Relaxed structures: I4/mcm Mo2B(211) on P63/mmc Ru(0001)

2 cells of Mo2B(211) on 11 of Ru(0001), with [1-1-1] along [1-100]; the film is strained by +4.2% and +0.4% in the plane and −1.5% along its normal. The learned potential PET-MAD placed the film on the substrate, for up to three pairs of terminations. DFT then relaxed up to 6 Å on each side of the interface, with the rest of the substrate held and the rest of the film rigid, and the same atoms of each slab alone.

The interface (24 B, 48 Mo and 66 Ru atoms), relaxed in r2SCAN+rVV10:
138
Lattice="0 4.6751 0 -14.8454 -2.3375 0 0 0 38.4" pbc="T T F"
Ru -12.145 -0.78 7.228
Ru -9.446 -0.78 7.228
Ru -6.747 -0.78 7.228
Ru -13.495 1.557 7.228
Ru -10.796 1.557 7.228
Ru -8.097 1.557 7.228
Ru -5.397 1.557 7.228
Ru -2.698 1.557 7.228
Ru 0.001 1.557 7.228
Ru -4.048 3.895 7.228
Ru -1.349 3.895 7.228
Ru -13.496 -1.558 9.281
Ru -10.797 -1.558 9.281
Ru -12.146 0.779 9.281
Ru -9.447 0.779 9.281
Ru -6.748 0.779 9.281
Ru -4.049 0.779 9.281
Ru -1.349 0.779 9.281
Ru -8.097 3.117 9.281
Ru -5.398 3.117 9.281
Ru -2.699 3.117 9.281
Ru 0 3.117 9.281
Ru -12.147 -0.78 11.432
Ru -9.448 -0.78 11.432
Ru -6.749 -0.78 11.432
Ru -13.496 1.557 11.432
Ru -10.797 1.557 11.432
Ru -8.098 1.557 11.432
Ru -5.399 1.557 11.432
Ru -2.7 1.557 11.432
Ru -0.001 1.557 11.432
Ru -4.049 3.895 11.432
Ru -1.35 3.895 11.432
Ru -13.492 -1.561 13.573
Ru -10.79 -1.537 13.564
Ru -12.146 0.786 13.554
Ru -9.438 0.798 13.556
Ru -6.732 0.774 13.581
Ru -4.051 0.761 13.586
Ru -1.345 0.752 13.561
Ru -8.075 3.132 13.572
Ru -5.395 3.106 13.577
Ru -2.705 3.101 13.575
Ru -0.004 3.099 13.576
Ru -10.788 1.611 15.628
Ru -14.839 -0.801 15.688
Ru -12.124 -0.759 15.677
Ru -6.722 -0.769 15.729
Ru -9.451 -0.736 15.65
Ru -13.514 1.533 15.672
Ru -2.686 1.512 15.686
Ru -8.08 1.588 15.667
Ru -1.347 3.817 15.687
Ru -4.055 3.85 15.718
Ru -5.389 1.545 15.756
Ru -13.494 -1.606 17.738
Ru -1.287 0.627 17.742
Ru -12.119 0.878 17.711
Ru -9.484 0.918 17.718
Ru -3.969 0.683 17.847
Ru -2.705 3.027 17.831
Ru -8.162 3.141 17.762
Ru -10.818 -1.495 17.865
Ru -6.829 0.774 17.873
Ru -5.399 3.097 17.892
Ru -14.833 0.677 18.104
B -9.044 2.202 19.542
B -1.583 3.647 19.553
Mo -12.762 -0.097 19.853
Mo -5.284 1.22 19.867
Mo -9.523 -0.115 19.983
Mo -2.189 1.309 19.994
Mo -14.499 -2.153 20.106
Mo -7.008 -1.085 20.081
Mo -11.408 2.265 20.314
Mo -3.94 3.618 20.264
B -7.601 1.211 20.437
B -0.179 2.538 20.435
B -5.527 -0.16 21.744
B -12.924 -1.388 21.753
Mo -9.127 2.246 21.812
Mo -1.727 3.523 21.841
Mo -11.002 -0.063 22.204
Mo -13.502 1.059 22.155
Mo -3.588 1.172 22.218
Mo -6.071 2.248 22.166
Mo -0.497 1.194 22.548
Mo -7.924 -0.017 22.561
B -11.427 2.284 22.667
B -4.012 3.511 22.663
B -9.685 1.128 23.775
B -2.248 2.325 23.777
Mo -13.029 -1.249 23.991
Mo -5.607 -0.072 23.989
Mo -9.935 -1.225 24.321
Mo -2.519 -0.026 24.329
Mo -7.543 2.211 24.364
Mo -0.12 3.392 24.357
Mo -11.891 1.116 24.767
Mo -4.469 2.284 24.767
B -7.712 -0.173 24.977
B -0.289 0.996 24.977
B -13.681 2.324 25.888
B -6.258 3.493 25.888
Mo -9.501 1.033 26.096
Mo -2.078 2.202 26.096
Mo -11.454 -1.339 26.499
Mo -4.031 -0.171 26.499
Mo -13.847 -0.066 26.51
Mo -6.424 1.102 26.51
Mo -8.396 -1.289 26.908
Mo -0.973 -0.12 26.908
B -11.624 0.955 27.12
B -4.201 2.124 27.12
B -10.17 -0.078 28.067
B -2.747 1.09 28.067
Mo -13.404 2.177 28.248
Mo -5.981 3.346 28.248
Mo -7.946 0.956 28.68
Mo -0.523 2.124 28.68
Mo -10.407 2.202 28.738
Mo -2.985 3.37 28.738
Mo -12.354 -0.163 29.019
Mo -4.931 1.006 29.019
B -8.098 3.265 29.271
B -0.675 4.433 29.271
B -14.088 1.123 30.231
B -6.666 2.291 30.231
Mo -9.939 -0.283 30.423
Mo -2.516 0.885 30.423
Mo -14.203 -1.283 30.744
Mo -6.781 -0.114 30.744
Mo -11.852 2.002 30.82
Mo -4.429 3.17 30.82
Mo -8.745 2.114 31.046
Mo -1.322 3.283 31.046
B -12.008 -0.43 31.198
B -4.586 0.739 31.198

The strained slab of I4/mcm Mo2B(211) alone (24 B and 48 Mo atoms), relaxed in r2SCAN+rVV10:
72
Lattice="0 4.6751 0 -14.8454 -2.3375 0 0 0 25.6" pbc="T T F"
B -9.126 2.357 7.032
B -1.704 3.525 7.032
Mo -12.752 -0.012 7.253
Mo -5.329 1.157 7.253
Mo -9.602 0.036 7.368
Mo -2.18 1.204 7.368
Mo -14.569 -2.198 7.516
Mo -7.146 -1.029 7.516
B -7.699 1.375 7.534
B -0.277 2.543 7.534
Mo -11.373 2.345 7.671
Mo -3.951 3.514 7.671
B -12.943 -1.311 9.082
B -5.521 -0.142 9.082
Mo -9.112 2.316 9.268
Mo -1.69 3.484 9.268
Mo -13.491 1.059 9.428
Mo -6.069 2.228 9.428
Mo -10.936 -0.013 9.522
Mo -3.513 1.156 9.522
Mo -7.9 0.007 9.857
Mo -0.477 1.176 9.857
B -11.44 2.329 9.995
B -4.017 3.498 9.995
B -9.65 1.12 11.143
B -2.227 2.289 11.143
Mo -13.007 -1.222 11.326
Mo -5.584 -0.053 11.326
Mo -9.92 -1.197 11.679
Mo -2.498 -0.028 11.679
Mo -7.527 2.227 11.714
Mo -0.104 3.396 11.714
Mo -11.872 1.131 12.108
Mo -4.45 2.299 12.108
B -7.693 -0.158 12.318
B -0.27 1.011 12.318
B -13.662 2.339 13.229
B -6.239 3.507 13.229
Mo -9.482 1.048 13.437
Mo -2.059 2.217 13.437
Mo -11.435 -1.324 13.84
Mo -4.012 -0.156 13.84
Mo -13.828 -0.051 13.851
Mo -6.405 1.117 13.851
Mo -8.377 -1.274 14.249
Mo -0.954 -0.105 14.249
B -11.605 0.97 14.461
B -4.182 2.139 14.461
B -10.151 -0.064 15.408
B -2.728 1.105 15.408
Mo -13.385 2.192 15.589
Mo -5.962 3.361 15.589
Mo -7.927 0.971 16.021
Mo -0.504 2.139 16.021
Mo -10.388 2.217 16.078
Mo -2.966 3.385 16.078
Mo -12.335 -0.148 16.36
Mo -4.912 1.021 16.36
B -8.079 3.28 16.612
B -0.656 4.448 16.612
B -14.069 1.137 17.572
B -6.647 2.306 17.572
Mo -9.92 -0.269 17.764
Mo -2.497 0.9 17.764
Mo -14.184 -1.268 18.085
Mo -6.761 -0.099 18.085
Mo -11.833 2.016 18.161
Mo -4.41 3.185 18.161
Mo -8.726 2.129 18.387
Mo -1.303 3.297 18.387
B -11.989 -0.415 18.539
B -4.567 0.753 18.539
